Relaxed crystal structures

Mg3NiN (Pm-3m), relaxed in r2SCAN:
{"group": "Pm-3m", "cell": {"a": 4.155}, "sites": [["Mg", "3c", 0, 0.5, 0.5], ["Ni", "1a", 0, 0, 0], ["N", "1b", 0.5, 0.5, 0.5]]}

LaNi3N (Pm-3m), relaxed in r2SCAN:
{"group": "Pm-3m", "cell": {"a": 4.036}, "sites": [["Ni", "3c", 0, 0.5, 0.5], ["La", "1a", 0, 0, 0], ["N", "1b", 0.5, 0.5, 0.5]]}

NiCu3N (Pm-3m), relaxed in r2SCAN:
{"group": "Pm-3m", "cell": {"a": 3.774}, "sites": [["Cu", "3c", 0, 0.5, 0.5], ["Ni", "1a", 0, 0, 0], ["N", "1b", 0.5, 0.5, 0.5]]}

NiCu3N (Pm-3m), relaxed in PBEsol:
{"group": "Pm-3m", "cell": {"a": 3.756}, "sites": [["Cu", "3c", 0, 0.5, 0.5], ["Ni", "1a", 0, 0, 0], ["N", "1b", 0.5, 0.5, 0.5]]}

ScNi3N (Pm-3m), relaxed in r2SCAN:
{"group": "Pm-3m", "cell": {"a": 3.838}, "sites": [["Ni", "3c", 0, 0.5, 0.5], ["Sc", "1a", 0, 0, 0], ["N", "1b", 0.5, 0.5, 0.5]]}

Li3NiN (Pm-3m), relaxed in PBEsol:
{"group": "Pm-3m", "cell": {"a": 3.788}, "sites": [["Li", "3c", 0, 0.5, 0.5], ["Ni", "1a", 0, 0, 0], ["N", "1b", 0.5, 0.5, 0.5]]}
